Relaxed surfaces of Ru5Hf2Ga2 (Cmcm)

Miller indices refer to the conventional cell with roughly a = 4.3 Å, b = 28.4 Å, c = 4.3 Å. A slab's termination, or an adsorbate's site, needn't be the most stable one. Unless it was free, the lattice is the bulk crystal's, which may come from another functional.

A (191) slab with N added as an adsorbate (16 Ga, 16 Hf, 1 N and 40 Ru atoms), relaxed in RPBE with the first 36 atoms held:
73
Lattice="6.2775 0 0 1.5522 20.0916 0 0 0 21.8037" pbc="T T F"
Ga 3.928 4.255 6.019
Hf 0.773 4.26 6.131
Hf 0.822 8.604 6.074
Ru 2.499 6.503 6.205
Ru 5.358 6.526 6.235
Ga 3.903 8.765 6.153
Ga 5.468 19.901 6.194
Ru 2.439 2.045 6.279
Ru 5.398 2.048 6.268
Hf 2.331 19.868 6.29
Ga 5.465 15.296 6.359
Hf 2.333 15.455 6.418
Ru 4.026 17.611 6.412
Ru 6.905 17.615 6.41
Ru 5.564 10.816 6.619
Ru 2.283 10.88 6.738
Ru 3.897 12.994 6.677
Ru 7.037 13.012 6.671
Ga 0.806 6.501 8.232
Ru 2.346 4.34 8.329
Ru 5.5 4.352 8.34
Ga 0.776 2.087 8.373
Hf 3.884 6.596 8.399
Hf 3.928 2.089 8.461
Ru 5.656 8.774 8.472
Ru 2.153 8.852 8.542
Ga 2.326 17.733 8.523
Ru 7.055 19.948 8.462
Ru 3.886 19.952 8.463
Ru 3.864 15.499 8.602
Ru 7.059 15.494 8.597
Hf 5.467 17.731 8.622
Ru 4.023 10.907 8.711
Ga 2.329 13.268 8.745
Ru 6.901 11.02 8.774
Hf 5.443 13.366 8.78
Hf 0.776 4.301 10.545
Ru 5.574 6.646 10.54
Ru 2.237 6.707 10.51
Ga 3.931 4.371 10.56
Ru 2.375 2.157 10.706
Ru 5.46 2.16 10.712
Hf 2.333 20.013 10.681
Ru 4.067 8.812 10.792
Hf 2.319 15.568 10.842
Ru 3.912 17.793 10.839
Ru 7.019 17.797 10.84
Ga 5.465 20.013 10.783
Ru 6.899 8.865 10.85
Hf 2.359 11.07 10.918
Ga 5.469 15.572 10.934
Ru 3.902 13.318 10.974
Ru 7.023 13.31 10.964
Ga 5.447 11.147 11.069
Ru 2.376 4.592 12.614
Ru 3.756 6.784 12.612
Ru 5.447 4.676 12.696
Ru 0.956 6.809 12.722
Ru 2.208 0.029 12.9
Ru 5.617 0.033 12.898
Hf 3.925 2.172 12.895
Ga 0.762 2.344 12.941
Ru 3.802 15.609 13.03
Ru 7.127 15.607 13.038
Hf 5.461 17.879 13.011
Ru 0.868 11.131 13.074
Ru 3.777 11.155 13.098
Ga 2.327 17.842 13.107
Ga 2.35 8.973 13.211
Hf 5.437 9.011 13.206
Hf 5.47 13.409 13.171
Ga 2.319 13.398 13.265
N 5.486 6.654 13.487

A (191) slab with N added as an adsorbate (16 Ga, 16 Hf, 1 N and 40 Ru atoms), relaxed in RPBE with the first 36 atoms held:
73
Lattice="6.2775 0 0 1.5522 20.0916 0 0 0 21.8037" pbc="T T F"
Ga 3.928 4.255 6.019
Hf 0.773 4.26 6.131
Hf 0.822 8.604 6.074
Ru 2.499 6.503 6.205
Ru 5.358 6.526 6.235
Ga 3.903 8.765 6.153
Ga 5.468 19.901 6.194
Ru 2.439 2.045 6.279
Ru 5.398 2.048 6.268
Hf 2.331 19.868 6.29
Ga 5.465 15.296 6.359
Hf 2.333 15.455 6.418
Ru 4.026 17.611 6.412
Ru 6.905 17.615 6.41
Ru 5.564 10.816 6.619
Ru 2.283 10.88 6.738
Ru 3.897 12.994 6.677
Ru 7.037 13.012 6.671
Ga 0.806 6.501 8.232
Ru 2.346 4.34 8.329
Ru 5.5 4.352 8.34
Ga 0.776 2.087 8.373
Hf 3.884 6.596 8.399
Hf 3.928 2.089 8.461
Ru 5.656 8.774 8.472
Ru 2.153 8.852 8.542
Ga 2.326 17.733 8.523
Ru 7.055 19.948 8.462
Ru 3.886 19.952 8.463
Ru 3.864 15.499 8.602
Ru 7.059 15.494 8.597
Hf 5.467 17.731 8.622
Ru 4.023 10.907 8.711
Ga 2.329 13.268 8.745
Ru 6.901 11.02 8.774
Hf 5.443 13.366 8.78
Hf 0.805 4.29 10.523
Ru 5.623 6.632 10.526
Ga 3.919 4.383 10.562
Ru 2.229 6.745 10.591
Ru 2.381 2.155 10.704
Ru 5.467 2.16 10.708
Hf 2.331 20.012 10.67
Ru 4.096 8.805 10.772
Ru 6.87 8.879 10.831
Hf 2.321 15.574 10.78
Ga 5.471 15.575 10.842
Ga 5.472 20.016 10.796
Hf 2.364 11.063 10.896
Ru 3.922 17.785 10.884
Ru 7.011 17.788 10.886
Ru 3.906 13.339 11.01
Ru 7.022 13.327 10.997
Ga 5.445 11.153 11.078
Ru 5.49 4.64 12.636
Ru 2.353 4.659 12.63
Ru 3.97 6.769 12.564
Ru 0.673 6.835 12.679
Ru 5.649 0.049 12.902
Ru 2.188 0.05 12.901
Hf 3.911 2.205 12.887
Ga 0.784 2.393 12.948
Ga 2.347 8.854 13.143
Ru 0.915 11.123 13.072
Ru 3.727 11.141 13.097
Ru 3.878 15.623 13.089
Ru 7.063 15.622 13.097
Ga 2.333 17.84 13.089
Hf 5.468 18.009 13.094
Hf 5.428 9.043 13.234
Hf 5.476 13.28 13.235
Ga 2.321 13.411 13.238
N 5.465 15.684 14.104

A (191) slab (16 Ga, 16 Hf and 40 Ru atoms), relaxed in RPBE with the first 36 atoms held:
72
Lattice="6.2775 0 0 1.5522 20.0916 0 0 0 21.8037" pbc="T T F"
Ga 3.928 4.255 6.019
Hf 0.773 4.26 6.131
Hf 0.822 8.604 6.074
Ru 2.499 6.503 6.205
Ru 5.358 6.526 6.235
Ga 3.903 8.765 6.153
Ga 5.468 19.901 6.194
Ru 2.439 2.045 6.279
Ru 5.398 2.048 6.268
Hf 2.331 19.868 6.29
Ga 5.465 15.296 6.359
Hf 2.333 15.455 6.418
Ru 4.026 17.611 6.412
Ru 6.905 17.615 6.41
Ru 5.564 10.816 6.619
Ru 2.283 10.88 6.738
Ru 3.897 12.994 6.677
Ru 7.037 13.012 6.671
Ga 0.806 6.501 8.232
Ru 2.346 4.34 8.329
Ru 5.5 4.352 8.34
Ga 0.776 2.087 8.373
Hf 3.884 6.596 8.399
Hf 3.928 2.089 8.461
Ru 5.656 8.774 8.472
Ru 2.153 8.852 8.542
Ga 2.326 17.733 8.523
Ru 7.055 19.948 8.462
Ru 3.886 19.952 8.463
Ru 3.864 15.499 8.602
Ru 7.059 15.494 8.597
Hf 5.467 17.731 8.622
Ru 4.023 10.907 8.711
Ga 2.329 13.268 8.745
Ru 6.901 11.02 8.774
Hf 5.443 13.366 8.78
Hf 0.805 4.285 10.523
Ru 5.621 6.634 10.533
Ga 3.918 4.383 10.563
Ru 2.223 6.745 10.594
Ru 2.384 2.152 10.702
Ru 5.465 2.159 10.706
Hf 2.332 20.013 10.681
Ru 4.092 8.803 10.769
Ru 6.874 8.878 10.832
Hf 2.321 15.565 10.844
Ru 3.914 17.793 10.84
Ru 7.022 17.796 10.841
Ga 5.473 20.012 10.785
Hf 2.362 11.059 10.906
Ga 5.472 15.568 10.934
Ru 3.902 13.311 10.975
Ru 7.025 13.302 10.964
Ga 5.443 11.152 11.073
Ru 5.493 4.647 12.632
Ru 2.348 4.661 12.628
Ru 3.965 6.771 12.568
Ru 0.686 6.837 12.685
Ru 2.217 0.044 12.894
Ru 5.622 0.044 12.895
Hf 3.912 2.193 12.886
Ga 0.783 2.358 12.945
Ru 3.809 15.607 13.028
Ru 7.128 15.606 13.038
Hf 5.47 17.881 13.009
Ru 0.893 11.127 13.072
Ru 3.748 11.147 13.098
Ga 2.332 17.845 13.102
Ga 2.345 8.889 13.157
Hf 5.425 9.052 13.232
Hf 5.475 13.398 13.168
Ga 2.321 13.403 13.276
